Relaxed structures: InOBr on BiTeI

In the stack, the two sheets are strained by up to about 3% to share a cell.

The stack (Bi12Br26I12In26O26Te12), relaxed in r2SCAN+rVV10:
114
Lattice="12.8901 0 0 0.1297 15.0882 0 0 0 27.2801" pbc="T T F"
Te 2.153 1.269 6.986
Te 6.448 1.268 6.985
Te 10.745 1.267 6.984
Te 4.332 5.042 6.984
Te 8.628 5.041 6.983
Te 12.926 5.041 6.984
Te 2.218 8.815 6.984
Te 6.514 8.815 6.984
Te 10.809 8.814 6.984
Te 4.399 12.586 6.985
Te 8.695 12.584 6.985
Te 12.992 12.585 6.986
Bi 2.183 3.769 8.71
Bi 6.479 3.771 8.712
Bi 10.776 3.77 8.708
Bi 0.068 7.543 8.707
Bi 4.363 7.543 8.711
Bi 8.658 7.543 8.708
Bi 2.246 11.313 8.714
Bi 6.542 11.315 8.713
Bi 10.839 11.315 8.711
Bi 0.131 15.085 8.712
Bi 4.428 15.086 8.715
Bi 8.724 15.086 8.714
I 4.32 2.51 10.812
I 8.611 2.499 10.8
I 12.909 2.513 10.791
I 2.212 6.287 10.79
I 6.504 6.27 10.802
I 10.803 6.271 10.774
I 8.691 10.039 10.805
I 0.104 10.05 10.797
I 4.395 10.051 10.815
I 2.272 13.825 10.818
I 6.569 13.819 10.822
I 10.865 13.821 10.811
Br 4.78 0.745 14.381
Br 0.829 1.902 14.396
Br 9.764 3.078 14.389
Br 5.801 4.233 14.377
Br 1.836 5.382 14.396
Br 10.776 6.559 14.409
Br 6.823 7.723 14.384
Br 2.857 8.87 14.378
Br 11.787 10.035 14.392
Br 7.836 11.206 14.386
Br 3.886 12.354 14.379
Br 12.821 13.514 14.38
Br 8.862 14.685 14.378
In 0.312 0.167 16.347
In 9.247 1.331 16.345
In 5.291 2.491 16.342
In 6.309 5.973 16.345
In 2.352 7.136 16.345
In 7.328 9.457 16.346
In 3.373 10.616 16.343
In 12.307 11.776 16.344
In 8.353 12.941 16.344
In 4.397 14.097 16.344
In 1.333 3.65 16.351
In 10.265 4.811 16.352
In 11.284 8.296 16.352
O 11.223 0.749 16.989
O 7.267 1.911 16.989
O 3.312 3.071 16.989
O 12.244 4.232 16.99
O 8.286 5.392 16.989
O 4.331 6.553 16.986
O 0.375 7.715 16.989
O 9.306 8.876 16.99
O 5.351 10.035 16.989
O 1.396 11.196 16.989
O 10.33 12.357 16.989
O 6.374 13.517 16.99
O 2.419 14.678 16.99
O 4.778 0.751 17.664
O 0.822 1.91 17.666
O 9.756 3.071 17.667
O 5.798 4.232 17.663
O 1.843 5.394 17.667
O 10.774 6.553 17.67
O 6.818 7.714 17.664
O 2.863 8.875 17.664
O 11.797 10.035 17.665
O 7.841 11.196 17.665
O 3.885 12.357 17.662
O 12.82 13.516 17.664
O 8.863 14.679 17.662
In 6.755 0.169 18.306
In 2.802 1.332 18.306
In 11.736 2.49 18.306
In 7.777 3.651 18.306
In 3.821 4.812 18.305
In 12.754 5.973 18.305
In 8.795 7.136 18.305
In 4.84 8.293 18.305
In 0.883 9.455 18.306
In 9.818 10.615 18.306
In 5.862 11.774 18.305
In 1.909 12.938 18.306
In 10.841 14.097 18.306
Br 11.223 0.751 20.266
Br 7.266 1.912 20.266
Br 3.31 3.072 20.267
Br 12.246 4.232 20.266
Br 8.286 5.393 20.265
Br 4.331 6.554 20.266
Br 0.375 7.714 20.266
Br 9.306 8.874 20.266
Br 5.352 10.036 20.266
Br 1.396 11.196 20.265
Br 10.33 12.357 20.266
Br 6.374 13.517 20.265
Br 2.418 14.678 20.266
